Relaxed point defects in TaAlO4 (Cmmm)

Each is one defect in a periodic cell, named by the atoms that it adds and removes. Nearby atoms may have rearranged, and its site needn't be the most stable one. Unless it was free, the lattice is the bulk crystal's, which may come from another functional.

O in place of one Al atom (Al12O53Ta13, charge -2, atomic moments summing to 0.9 μB), loosely relaxed in r2SCAN:
78
Lattice="-6.3797 6.4966 2.9872 3.1899 3.2483 8.9617 3.1899 9.7449 0" pbc="T T T"
O 0.052 5.168 1.444
O 0.056 7.825 1.433
O 0.045 1.321 1.459
Al 0 3.261 1.465
Al 0.046 9.74 1.467
O -0.02 11.661 1.501
O -4.507 6.456 2.663
O -1.871 6.501 2.682
O 1.972 6.467 2.938
O -1.237 3.262 2.951
O 1.177 3.252 3.005
Ta -6.308 6.459 2.967
Ta -0.052 6.52 2.965
O -1.225 9.703 2.956
Ta -3.193 9.778 2.99
O 1.226 9.785 2.974
Ta 3.239 9.776 2.952
O -1.986 13.012 2.975
Ta -0.014 13.084 3.011
O 0.179 7.838 4.41
O -3.397 8.541 4.404
Al 0.008 9.766 4.425
Al -0.04 3.252 4.475
O -0.075 5.204 4.492
O 3.105 8.419 4.495
O -3.168 11.076 4.479
O 3.082 11.08 4.517
O -0.023 11.674 4.465
Al -3.215 12.969 4.486
O -0.001 14.264 4.483
O -3.157 14.929 4.485
O -1.902 7.081 5.441
O 1.192 3.248 5.919
O 1.984 6.49 5.948
Ta -3.237 9.632 5.939
O -1.254 9.686 5.916
Ta 3.107 9.732 5.946
Ta 0.109 6.519 5.951
O 1.162 9.743 5.986
O -1.978 13.011 5.965
Ta -0.016 13.036 5.955
O 1.953 13.024 5.995
O -1.33 16.261 6.301
O -1.964 6.171 6.402
O 3.122 4.586 7.434
O -0.045 7.778 7.444
Al -0.046 9.736 7.432
O -3.215 11.049 7.415
O -0.027 11.659 7.433
Al -3.189 12.982 7.401
O 0.107 5.159 7.451
Al 3.212 6.498 7.465
O -3.196 8.406 7.488
O 3.136 8.417 7.45
O 3.156 11.054 7.455
Al 3.216 12.972 7.465
O -0.078 14.272 7.51
Al -0.168 16.21 7.674
O -1.245 9.745 8.883
O 1.201 9.736 8.894
Ta -3.215 9.802 8.949
O -1.992 12.97 8.935
O 1.964 12.999 8.935
O 4.415 12.984 8.927
Ta -0.012 6.402 8.974
O 1.952 6.498 8.953
Ta 3.177 9.734 8.951
O 5.154 9.737 8.95
Ta -0.008 12.927 8.96
O 1.187 16.21 8.997
O -1.296 16.229 9.079
O -0.007 7.78 10.387
Al -0.002 9.734 10.379
O -0.017 11.678 10.442
O -0.019 14.308 10.407
O -0.083 18.172 10.383
Al -0.028 16.24 10.49
O -1.993 13.025 11.894

O in place of one Al atom (Al12O53Ta13, charge -4, atomic moments summing to 0.8 μB), loosely relaxed in r2SCAN:
78
Lattice="-6.3797 6.4966 2.9872 3.1899 3.2483 8.9617 3.1899 9.7449 0" pbc="T T T"
O 0.091 5.164 1.438
O 0.056 1.365 1.482
Al 0 3.256 1.499
O 0.065 7.809 1.475
Al 0.037 9.768 1.537
O 3.019 8.302 1.568
O 0.03 11.747 1.574
O -4.422 6.842 2.531
O -1.886 6.439 2.653
Ta 3.246 9.714 2.946
O -1.24 3.325 2.97
O 1.206 3.257 3.013
O 1.952 6.409 3.007
Ta -0.064 6.46 2.975
Ta -3.191 9.628 3.039
O -5.146 9.724 2.954
O -1.22 9.726 2.975
O 1.21 9.769 3.026
O -1.952 12.968 3.035
Ta -0.034 13.334 3.034
Ta -3.158 16.185 3.083
O -4.486 5.72 3.438
Al 0.006 9.788 4.444
O -0.015 11.697 4.436
Al -0.034 3.257 4.505
O -0.063 5.188 4.51
Al 3.147 6.471 4.503
O -0.047 7.811 4.453
O 3.115 8.36 4.542
O -3.189 8.472 4.527
O -3.189 11.037 4.479
O 3.118 11.122 4.53
Al -3.216 12.929 4.533
O 0.207 14.215 4.67
Ta 3.198 9.746 5.878
O 1.234 3.255 5.963
O 1.96 6.495 6
Ta -0.074 6.559 5.977
Ta -3.204 9.687 6.012
O -1.207 9.757 5.962
O 1.211 9.767 5.972
Ta 0.009 12.851 5.977
O -1.964 12.962 6.014
O 1.998 12.948 6.053
O -1.877 6.533 6.289
O -1.339 16.234 6.312
Al 0.019 9.726 7.427
O 3.107 4.61 7.46
O 0.069 5.157 7.476
Al 3.164 6.514 7.461
O 0.072 7.808 7.523
O -3.191 8.449 7.518
O 3.199 8.432 7.467
O -3.187 11.059 7.478
O 3.244 11.07 7.473
Al 3.219 12.983 7.487
O 0.009 14.296 7.465
Al -0.004 16.242 7.53
O 0.044 11.67 7.556
O 5.201 9.718 8.946
O -1.2 9.777 8.862
O 1.276 9.758 8.854
Ta 3.254 9.757 8.922
Ta 0.022 6.38 8.985
O 1.987 6.508 8.994
O -1.956 12.992 8.982
O 4.442 12.996 8.989
Ta 0.014 13.11 8.97
O 2.016 13.054 8.992
O -1.216 16.22 9.03
O 1.229 16.197 9.021
Ta -3.181 9.802 9.052
Al 0.107 9.802 10.245
O -0.028 7.874 10.347
O 0.093 11.717 10.384
O 0.022 18.149 10.434
O 0.011 14.311 10.504
Al 0.028 16.227 10.491

O in place of one Ta atom (Al13O53Ta12, charge -1, atomic moments summing to 1.7 μB), loosely relaxed in r2SCAN:
78
Lattice="-6.3797 6.4966 2.9872 3.1899 3.2483 8.9617 3.1899 9.7449 0" pbc="T T T"
O -0.015 5.19 1.449
O 0.014 1.429 1.521
Al -0.004 3.25 1.471
O 0.021 7.814 1.489
O 0.035 11.657 1.481
Al -0.055 9.721 1.604
Ta 3.221 9.778 2.687
Ta 0.02 6.445 2.914
O -1.226 3.294 2.987
O 1.24 3.307 2.978
O -4.376 6.426 2.995
O 1.969 6.416 3.021
O -1.945 6.486 3.016
O -1.227 9.733 3.023
O -5.15 9.813 2.97
O 1.225 9.752 2.979
O -1.968 12.959 2.973
Ta 0.007 12.991 2.986
Ta -3.218 9.736 3.066
Al 0.02 3.239 4.445
O 3.196 8.405 4.448
O 3.206 11.075 4.428
O -0.004 5.19 4.496
Al -3.163 6.492 4.54
Al 3.197 6.525 4.475
O 0.003 7.808 4.459
O -3.212 8.406 4.497
Al 0.025 9.74 4.484
O -3.164 11.037 4.5
O 0.005 11.681 4.488
Al -3.191 12.937 4.487
O -0.022 14.307 4.481
O -3.176 14.747 4.619
Ta 3.19 9.736 5.781
O 1.227 3.28 5.945
Ta 0.022 6.532 5.926
O 1.963 12.991 5.917
O -1.958 6.501 6.008
O 1.977 6.558 5.961
O -1.214 9.733 5.977
O 1.224 9.733 5.979
O -1.95 12.937 6.002
Ta -0.015 12.987 5.982
O -1.2 16.233 6.01
Ta -3.189 9.691 6.099
O 3.221 4.765 7.349
Al 3.14 12.976 7.335
O 3.186 8.453 7.443
O 3.17 11.065 7.414
O 0.011 5.17 7.469
Al 3.191 6.576 7.473
O -0.009 7.803 7.474
O -3.192 8.429 7.504
Al 0.003 9.727 7.467
O -3.16 11.075 7.502
O 0.032 11.672 7.481
O 0.066 14.29 7.487
Al -0.005 16.264 7.502
O 5.789 12.488 8.739
Ta 3.188 9.78 8.849
O 4.466 12.814 8.807
Ta 0.006 6.47 8.933
O -1.909 13.057 8.934
O 1.952 6.556 8.959
O -1.226 9.714 8.985
O 1.215 9.745 8.968
O 5.148 9.69 8.975
Ta 0.027 12.978 8.993
O 2.079 12.99 8.965
O -1.218 16.218 8.996
O 1.208 16.285 9.028
Ta -3.169 9.94 9.136
Al 0.037 9.743 10.443
O -0.007 7.805 10.473
O 0.01 11.661 10.476
O 0.049 14.276 10.466
Al -0.02 16.163 10.495
O -0.269 18.19 10.55

O in place of one Ta atom (Al13O53Ta12, charge -3), loosely relaxed in r2SCAN:
78
Lattice="-6.3797 6.4966 2.9872 3.1899 3.2483 8.9617 3.1899 9.7449 0" pbc="T T T"
Al -0.066 3.258 1.499
O -0.014 5.206 1.451
O 0.083 7.853 1.47
O 0 1.457 1.582
O -0.009 11.713 1.581
Al -0.081 9.788 1.661
Ta 3.194 9.734 2.657
Ta 0.041 6.457 2.935
O 1.197 3.326 3.004
O -1.321 3.427 2.99
O -4.06 5.845 2.997
O 1.997 6.427 3.023
O -1.872 6.59 3.009
O -1.256 9.719 3.048
O -5.172 9.839 2.999
O 1.208 9.766 2.997
O -1.945 12.932 3.012
Ta -0.126 13.533 2.997
Ta -3.257 9.661 3.109
Al -0.043 3.267 4.439
O 3.158 8.403 4.447
O -0.018 11.731 4.395
O 0 5.219 4.494
Al -3.185 6.46 4.542
Al 3.194 6.495 4.501
O 0.044 7.844 4.451
O -3.278 8.367 4.516
Al 0.002 9.789 4.475
O -3.185 11.022 4.521
O 3.185 11.095 4.453
Al -3.197 12.97 4.493
O -3.221 14.785 4.538
O 0.089 14.31 4.755
Ta 3.193 9.74 5.776
O 1.966 12.931 5.944
O 1.234 3.248 5.958
O -1.964 6.539 5.995
O 1.979 6.549 5.972
Ta 0.011 6.611 5.957
O -1.228 9.76 5.982
O 1.206 9.789 5.987
Ta -0.018 12.759 5.96
O -1.95 12.911 6.027
O -1.23 16.211 6.009
Ta -3.221 9.784 6.166
Al 3.12 12.984 7.335
O 0.005 5.154 7.353
O 3.231 11.097 7.443
Al 3.18 6.577 7.481
O 0.004 7.796 7.485
O -3.202 8.409 7.512
O 3.159 8.469 7.451
Al -0.011 9.693 7.504
O -3.177 11.066 7.543
O 0.032 14.229 7.483
Al -0.014 16.204 7.46
O 0.039 11.628 7.571
O 5.669 13.121 8.436
O 4.404 13.156 8.783
O 1.964 6.454 8.909
Ta 3.213 9.8 8.871
O -1.237 16.126 8.946
O 1.237 16.076 8.897
Ta -0.002 6.267 8.984
O -1.23 9.741 8.963
O 5.171 9.666 8.954
O 1.24 9.783 8.972
O -1.938 13.037 8.979
Ta 0.024 13.033 8.994
O 2.061 13.016 9.005
Ta -3.197 9.649 9.273
O 0.081 7.812 10.196
O 0.131 17.874 10.269
Al 0.014 9.726 10.432
O -3.04 11.234 10.379
O -0.036 11.646 10.504
O 0.042 14.257 10.506
Al -0.001 16.12 10.452

O in place of one Ta atom (Al13O53Ta12, charge -5), loosely relaxed in r2SCAN:
78
Lattice="-6.3797 6.4966 2.9872 3.1899 3.2483 8.9617 3.1899 9.7449 0" pbc="T T T"
O 0.054 5.187 1.429
O 0.08 7.837 1.442
Al 0.009 3.256 1.521
Al -0.066 9.75 1.548
O -0.02 1.461 1.579
O -0.11 11.654 1.761
Ta 3.16 9.729 2.652
O -1.862 6.384 2.864
O 1.223 3.325 3.035
O -1.233 3.352 3.028
Ta 0.038 6.391 2.981
O 2 6.391 2.984
O -4.065 7.088 3.021
O -1.31 9.601 2.999
O 1.182 9.742 2.995
O -5.166 9.772 3.003
Ta -0.022 13.208 2.978
Ta -3.323 9.235 3.061
O -1.955 12.909 3.071
O -0.015 7.835 4.389
O 3.167 8.416 4.422
Al -0.04 9.77 4.448
Al 0.015 3.257 4.489
O 0.006 5.234 4.51
Al 3.194 6.507 4.485
O -3.192 10.906 4.489
O 3.18 11.085 4.485
O 0.016 11.674 4.474
Al -3.177 12.908 4.479
O -0.074 14.374 4.531
Al -3.253 6.54 4.587
O -3.178 14.758 4.569
O -3.091 8.398 4.764
Ta 3.198 9.722 5.782
O 1.217 3.26 5.935
O 1.941 6.641 5.941
O 1.962 12.97 5.937
O -1.98 6.526 5.98
Ta -0.018 6.732 6.006
O -1.168 9.741 6.027
O 1.23 9.696 6.01
O -1.965 12.879 5.992
Ta -0.007 12.852 6.004
O -1.255 16.263 6.028
Ta -3.18 9.872 6.159
O -0.061 5.168 7.199
O 3.24 4.836 7.311
Al 3.196 6.592 7.443
O 3.228 11.099 7.44
Al 3.204 13.015 7.408
O -0.005 14.316 7.355
O -3.167 8.447 7.527
O 3.199 8.464 7.458
Al -0.014 9.725 7.54
O -0.003 11.684 7.503
Al 0.007 16.304 7.486
O -0.017 7.724 7.598
O -3.177 11.116 7.603
O 5.748 12.232 8.046
O 1.252 9.733 8.946
O 5.184 9.671 8.946
Ta 3.235 9.816 8.886
O 1.893 12.956 8.902
O -1.959 13.145 8.908
Ta 0.137 5.927 8.966
O 1.951 6.545 8.98
O -1.208 9.756 8.992
Ta -0.006 13.239 9.002
O 4.044 13.676 8.978
O 1.288 15.946 8.968
O -1.193 16.139 8.982
Ta -3.207 9.798 9.328
O 0.053 11.695 10.245
O 0.361 17.854 10.334
O -0.04 7.775 10.412
Al 0.021 9.778 10.413
Al 0.06 16.06 10.516
O -0.012 14.207 10.618

O in place of one Ta atom (Al13O53Ta12, charge -2, atomic moments summing to 0.9 μB), loosely relaxed in r2SCAN:
78
Lattice="-6.3797 6.4966 2.9872 3.1899 3.2483 8.9617 3.1899 9.7449 0" pbc="T T T"
Al 0.001 3.246 1.48
O -0.019 5.187 1.453
O -0.011 7.809 1.49
O 0.025 11.659 1.523
O 0.029 1.44 1.573
Al -0.095 9.732 1.618
Ta 3.202 9.726 2.684
Ta 0.015 6.441 2.931
O -1.224 3.311 2.986
O 1.237 3.317 2.992
O 1.942 6.427 2.999
O -4.162 6.503 2.987
O -2.003 6.47 2.987
O -1.242 9.723 3.031
O 1.212 9.731 2.978
O -5.153 9.784 2.977
O -1.942 12.943 2.987
Ta 0.006 13.1 2.999
Ta -3.232 9.653 3.1
O -0.017 7.806 4.446
O 3.172 8.394 4.43
O 0.018 11.679 4.441
Al 0.024 3.233 4.455
O -0.02 5.194 4.489
Al 0.016 9.748 4.481
O -3.183 11.031 4.481
O 3.195 11.072 4.454
Al -3.18 12.951 4.458
O -0.01 14.29 4.537
Al -3.191 6.492 4.585
O -3.179 8.419 4.563
O -3.158 14.76 4.574
Ta 3.204 9.72 5.779
Ta 0.014 6.549 5.945
O 1.954 12.971 5.906
O 1.228 3.248 5.977
O -1.959 6.493 5.999
O 1.967 6.554 5.953
O 1.224 9.733 5.984
O -1.202 9.763 5.975
O -1.971 12.904 5.99
Ta -0.033 12.886 6
O -1.216 16.227 6.011
Ta -3.185 9.778 6.158
O 3.27 4.721 7.346
Al 3.097 12.982 7.33
O 0.026 5.153 7.422
O 3.192 11.08 7.431
O 0.036 14.279 7.42
Al 3.193 6.53 7.464
O -0.004 7.782 7.484
O -3.183 8.416 7.487
O 3.184 8.442 7.452
Al 0.003 9.726 7.471
O -3.169 11.092 7.526
O 0.042 11.674 7.52
Al -3.187 12.99 7.474
Al -0.008 16.248 7.478
Ta 3.207 9.77 8.848
O 1.965 6.5 8.939
O -1.198 9.738 8.931
O 4.327 12.961 8.942
O 5.612 12.967 8.865
O -1.931 13.077 8.93
O 1.233 16.146 8.936
Ta 0.006 6.4 8.962
O 1.233 9.742 8.951
O 5.156 9.721 8.966
O 2.025 13.02 8.954
Ta 0.008 13.089 9.017
O -1.225 16.161 8.959
Ta -3.166 9.746 9.236
O 0.07 18.015 10.344
O 0.001 7.783 10.395
Al 0.011 9.768 10.365
O 0.034 11.704 10.423
O 0.031 14.298 10.513
Al 0.011 16.209 10.47

O in place of one Ta atom (Al13O53Ta12, charge -4, atomic moments summing to 0.9 μB), loosely relaxed in r2SCAN:
78
Lattice="-6.3797 6.4966 2.9872 3.1899 3.2483 8.9617 3.1899 9.7449 0" pbc="T T T"
O -0.016 5.195 1.444
Al -0.055 3.254 1.492
O 0.062 7.822 1.475
O 0.018 1.461 1.585
Al -0.057 9.768 1.61
O -0.013 11.728 1.591
Ta 3.201 9.731 2.659
Ta 0.035 6.442 2.937
O 1.203 3.329 3.009
O -1.312 3.426 2.992
O -4.055 5.844 2.989
O 1.994 6.415 3.019
O -1.874 6.592 3.011
O -1.242 9.718 3.02
O -5.162 9.85 3.004
O 1.212 9.763 2.982
O -1.939 12.933 3.019
Ta -0.12 13.529 2.992
Ta -3.244 9.671 3.109
O 0.047 7.842 4.441
O 3.147 8.409 4.435
O -0.01 11.73 4.394
Al -0.028 3.265 4.453
O 0 5.213 4.5
Al -3.182 6.463 4.533
O -3.272 8.368 4.505
Al 0.006 9.792 4.456
O -3.176 11.022 4.519
O 3.19 11.095 4.456
Al -3.19 12.955 4.495
O -3.193 14.759 4.581
O 0.098 14.314 4.747
Ta 3.194 9.735 5.778
O 1.973 12.927 5.949
O 1.23 3.254 5.979
O -1.959 6.545 5.981
O 1.979 6.549 5.958
Ta 0.018 6.619 5.957
O -1.225 9.757 5.967
O 1.204 9.788 5.979
Ta -0.012 12.763 5.962
O -1.948 12.902 6.021
O -1.223 16.213 6.004
Ta -3.215 9.767 6.2
O 0.008 5.159 7.343
O 3.161 8.458 7.447
O 3.215 11.083 7.432
Al 3.118 12.984 7.359
Al 3.204 6.538 7.464
O 0.014 7.797 7.48
O -3.203 8.392 7.495
Al -0.023 9.701 7.503
O -3.173 11.075 7.548
Al -3.184 12.993 7.478
O 0.043 14.241 7.451
Al -0.003 16.214 7.456
O 0.027 11.64 7.57
O 5.538 12.979 8.6
O 1.972 6.449 8.904
O -1.219 9.729 8.943
Ta 3.213 9.792 8.861
O -1.937 13.12 8.922
O 4.231 13.075 8.89
O -1.234 16.14 8.942
O 1.25 16.072 8.886
Ta 0.014 6.258 8.981
O 5.172 9.684 8.957
O 1.24 9.783 8.967
O 1.989 13.022 9
Ta -0.005 13.068 9.001
Ta -3.201 9.729 9.359
O 0.09 7.81 10.19
O -2.946 11.272 10.326
O 0.184 17.904 10.278
Al -0.01 9.734 10.408
Al 0.011 16.164 10.447
O -0.051 11.661 10.492
O 0.029 14.283 10.514

Al in place of one O atom (Al14O51Ta13, charge +1), loosely relaxed in r2SCAN:
78
Lattice="-6.3797 6.4966 2.9872 3.1899 3.2483 8.9617 3.1899 9.7449 0" pbc="T T T"
O 0.009 7.85 1.433
Al 0.154 3.522 1.498
O -0.046 5.267 1.462
Al -0.175 9.66 1.464
Al 1.718 11.329 1.469
O -0.062 11.706 1.479
O -1.243 3.052 2.756
O 1.253 9.942 2.835
Ta 0.009 6.6 2.876
O -1.994 12.987 2.946
O 1.224 3.305 2.968
O 1.944 6.397 3.003
O -4.378 6.514 3.042
O -1.964 6.545 2.99
O -5.166 9.738 3.012
Ta -3.187 9.713 3.03
O -1.21 9.703 3.006
Ta -0.113 13.111 3.014
Ta 3.282 9.703 3.124
Ta -3.067 16.062 3.161
O -0.077 5.175 4.402
O -0.004 11.715 4.421
Al 0.039 3.26 4.492
Al -3.118 6.519 4.504
O 0.063 7.824 4.485
O 3.124 8.24 4.464
O -3.175 8.424 4.503
Al 0.002 9.779 4.483
O -3.181 11.021 4.477
O 3.23 11.181 4.472
Al -3.236 12.908 4.518
O 0.03 14.327 4.486
O -3.167 14.757 4.53
Ta 3.177 9.722 5.834
Ta 0.025 6.411 5.88
O 1.211 9.804 5.949
O 1.963 13.036 5.942
O -1.194 16.264 5.931
O 1.223 3.358 5.991
O 1.957 6.368 6.025
O -1.948 6.512 6.012
O -1.215 9.764 5.962
O -1.954 12.903 5.962
Ta 0 12.928 6.003
Ta -3.159 9.707 6.057
O 0.045 7.839 7.42
O 3.248 11.163 7.441
Al 3.167 13.045 7.449
O -0.019 14.309 7.443
O -0.037 5.23 7.516
Al 3.194 6.42 7.481
O 3.127 8.318 7.474
O -3.217 8.419 7.498
Al 0.008 9.767 7.455
O -3.169 11.022 7.492
O 0.005 11.684 7.493
Al -3.199 12.911 7.471
Al -0.01 16.249 7.468
O 3.244 4.517 7.557
Ta 3.181 9.76 8.752
Ta -0.109 6.649 8.88
O 1.22 9.773 8.948
O 1.95 13.005 8.927
O -1.222 9.719 8.96
O 5.136 9.687 8.975
O -1.974 12.941 8.977
Ta -0.046 13.05 8.973
O -1.228 16.177 8.952
O 1.195 16.265 8.988
O 1.946 6.29 9.137
Ta -3.198 9.778 9.086
O 4.449 13.191 9.13
Al 0.04 9.8 10.428
O 0 11.697 10.448
O -0.003 7.863 10.455
O 0.012 14.3 10.485
Al -0.082 16.217 10.457
O -0.084 18.13 10.48

Al in place of one O atom (Al14O51Ta13, charge +3), loosely relaxed in r2SCAN:
78
Lattice="-6.3797 6.4966 2.9872 3.1899 3.2483 8.9617 3.1899 9.7449 0" pbc="T T T"
Al 1.738 11.286 1.276
O -0.037 11.685 1.435
Al 0.174 3.519 1.521
O 0 5.268 1.497
O 0.024 7.84 1.483
Al -0.171 9.663 1.481
O -1.194 2.97 2.734
O 1.284 9.942 2.787
O -1.962 13.045 2.941
O 1.233 3.226 2.987
O -4.372 6.452 3.022
O -1.943 6.548 2.973
O 1.976 6.458 3.003
Ta 0.025 6.599 3.01
Ta -3.171 9.749 3.018
O -1.188 9.71 3.019
O -5.151 9.76 3.022
Ta 3.289 9.769 3.049
Ta -0.053 13.042 3.024
Ta -3.038 15.878 3.01
O -0.038 5.155 4.412
O 3.143 8.4 4.436
O 0.011 11.695 4.44
Al 0.071 3.198 4.509
Al -3.097 6.509 4.48
O 0.078 7.815 4.524
O -3.159 8.422 4.473
Al 0.011 9.772 4.501
O -3.173 11.033 4.488
O 3.249 11.04 4.52
Al -3.199 12.914 4.535
O 0.089 14.31 4.457
O -3.132 14.84 4.589
O 1.239 9.781 5.947
O 1.997 12.99 5.945
O -1.186 16.289 5.903
O 1.236 3.334 5.999
Ta 0.038 6.351 5.96
O 1.993 6.398 6.019
O -1.933 6.502 5.998
Ta -3.127 9.656 6.026
Ta 3.188 9.67 6.004
O -1.192 9.751 5.975
O -1.933 12.961 5.968
Ta 0.029 12.96 6.006
O 0.065 7.826 7.411
O -3.162 11.047 7.437
O 3.257 11.059 7.436
O 0.012 14.306 7.448
O -0.016 5.219 7.544
Al 3.211 6.401 7.512
O -3.194 8.427 7.504
O 3.16 8.398 7.515
Al 0.021 9.769 7.461
O 0.014 11.685 7.478
Al -3.176 12.963 7.462
Al 3.197 13.018 7.464
Al 0.001 16.251 7.457
O 3.268 4.481 7.592
Ta -0.119 6.693 8.918
O 1.243 9.773 8.947
Ta 3.2 9.791 8.945
O 1.973 12.956 8.927
O -1.227 16.148 8.925
O -1.198 9.72 8.964
O 5.182 9.763 8.979
Ta -3.175 9.872 9.01
O -1.97 12.972 8.978
Ta -0.021 13.017 8.976
O 1.202 16.259 8.971
O 1.982 6.275 9.104
O 4.462 13.118 9.066
O -0.067 18.115 10.342
Al 0.051 9.798 10.434
Al -0.061 16.2 10.433
O 0.053 7.848 10.474
O 0 11.697 10.458
O 0.036 14.306 10.471

Al in place of one O atom (Al14O51Ta13, charge +5), loosely relaxed in r2SCAN:
78
Lattice="-6.3797 6.4966 2.9872 3.1899 3.2483 8.9617 3.1899 9.7449 0" pbc="T T T"
O 0.022 11.611 1.353
Al 0.085 3.318 1.505
O -0.043 5.224 1.547
Al -0.1 9.687 1.498
O 0.089 1.386 1.6
O -0.09 7.786 1.559
O 1.253 9.738 2.913
O -1.911 12.957 2.945
O -1.157 3.205 2.976
O 1.268 3.33 2.996
Ta 0.323 6.512 2.99
O -3.944 6.563 3.016
O 2.139 6.605 2.961
Ta 3.216 9.636 3
O -5.14 9.753 2.99
Ta -3.183 9.77 2.979
O -1.193 9.849 3.009
Ta 0.234 12.517 2.999
Al -1.448 14.676 2.975
O -0.11 14.177 4.265
O -2.874 15.067 4.262
O -0.001 5.197 4.399
O -0.091 7.77 4.402
O 3.212 11.042 4.418
Al -3.102 12.946 4.435
Al 0.084 3.243 4.475
O 3.245 8.44 4.516
O -3.12 8.505 4.51
Al -0.011 9.663 4.505
O -3.181 11.099 4.462
O 0.092 11.586 4.61
Al -3.257 6.743 4.736
O 1.965 6.537 5.921
O -1.926 13.031 5.945
O 1.992 13.064 5.9
O 1.253 3.211 6.03
Ta 0.024 6.425 5.986
O -1.97 6.455 5.959
O 1.25 9.687 5.95
O -1.2 9.752 5.966
Ta 3.186 9.835 5.966
Ta -3.137 9.872 6.003
Ta 0.031 13.141 5.966
O -1.206 16.229 6.064
O 3.198 4.661 7.367
Al 3.205 6.582 7.445
O 0.004 7.804 7.416
O -3.172 8.456 7.434
Al 0.022 9.776 7.386
O 0.027 11.727 7.394
Al 3.109 13.023 7.429
O -0.008 5.211 7.5
O 3.222 8.469 7.478
O -3.161 11.072 7.546
O 3.152 11.082 7.495
Al -3.061 13.003 7.545
O 0.033 14.339 7.508
Al 0.019 16.266 7.539
O 1.221 9.714 8.937
Ta 3.199 9.744 8.943
O -1.21 9.766 8.869
Ta 0.024 12.953 8.928
O 1.975 12.967 8.944
Ta 2.931 3.691 8.96
O 1.986 6.445 8.99
Ta -0.006 6.639 8.967
Ta -3.178 9.64 8.961
O 5.19 9.805 8.994
O -1.93 13.018 8.997
O 4.361 12.988 8.958
O 1.228 16.311 9.012
O -1.198 16.35 9.02
Al -0.054 9.86 10.219
O 0.008 14.287 10.443
Al -0.036 16.122 10.443
O 0.102 11.676 10.468
O -0.093 7.798 10.593
O 0.329 18.383 10.698

Al in place of one O atom (Al14O51Ta13, charge -1), loosely relaxed in r2SCAN:
78
Lattice="-6.3797 6.4966 2.9872 3.1899 3.2483 8.9617 3.1899 9.7449 0" pbc="T T T"
Al 0.135 3.514 1.507
O -0.059 5.262 1.488
O 0.034 7.795 1.485
Al -0.161 9.599 1.474
Al 1.702 11.309 1.495
O -0.077 11.565 1.482
O -1.253 3.033 2.751
O 1.261 9.902 2.834
O -2.013 12.939 2.94
Ta -0.132 13.091 2.885
O 1.208 3.295 2.979
O 1.963 6.391 2.996
O -4.378 6.598 3.048
O -1.952 6.595 2.984
Ta -3.184 9.741 2.977
O -1.218 9.681 3.003
Ta 3.303 9.681 2.975
O -5.178 9.764 3.015
Ta 0.013 6.539 3.053
Ta -3.06 16.127 3.153
O -0.005 11.646 4.429
O 0.032 14.405 4.447
Al 0.044 3.251 4.512
O -0.063 5.172 4.467
Al -3.105 6.551 4.485
O 0.078 7.852 4.487
O 3.132 8.267 4.473
O -3.184 8.454 4.495
Al 0.004 9.767 4.479
O -3.181 11.026 4.48
O 3.219 11.131 4.479
Al -3.233 12.9 4.505
O -3.138 14.714 4.501
Ta 3.167 9.712 5.803
Ta -0.003 12.983 5.81
O 1.963 12.992 5.949
O -1.177 16.289 5.937
O 1.228 3.286 5.991
O 1.97 6.418 6.016
O -1.943 6.547 5.995
Ta -3.158 9.723 6.047
O -1.219 9.759 5.964
O 1.222 9.795 5.953
O -1.95 12.916 5.986
Ta 0.023 6.482 6.109
O 3.248 11.092 7.445
O -0.005 11.701 7.437
Al 3.168 13.003 7.444
O -0.002 14.336 7.433
O 3.217 4.555 7.518
O -0.032 5.138 7.496
Al 3.204 6.45 7.475
O 0.049 7.915 7.474
O -3.207 8.421 7.491
O 3.118 8.38 7.489
Al 0.009 9.799 7.462
O -3.191 11.023 7.499
Al -3.197 12.915 7.473
Al -0.005 16.251 7.462
O -1.236 9.791 8.945
O 1.217 9.844 8.945
Ta 3.174 9.772 8.852
O 1.96 12.931 8.932
Ta -0.029 13.025 8.854
O -1.25 16.183 8.94
Ta -0.122 6.593 9.02
O 5.132 9.664 8.967
O -1.97 12.968 8.983
O 1.17 16.246 8.977
Ta -3.187 9.743 9.121
O 4.459 13.146 9.13
O 1.943 6.278 9.161
Al 0.042 9.848 10.432
O -0.017 11.719 10.444
O 0.008 14.292 10.447
O -0.024 8.024 10.453
Al -0.095 16.201 10.452
O -0.054 18.092 10.473
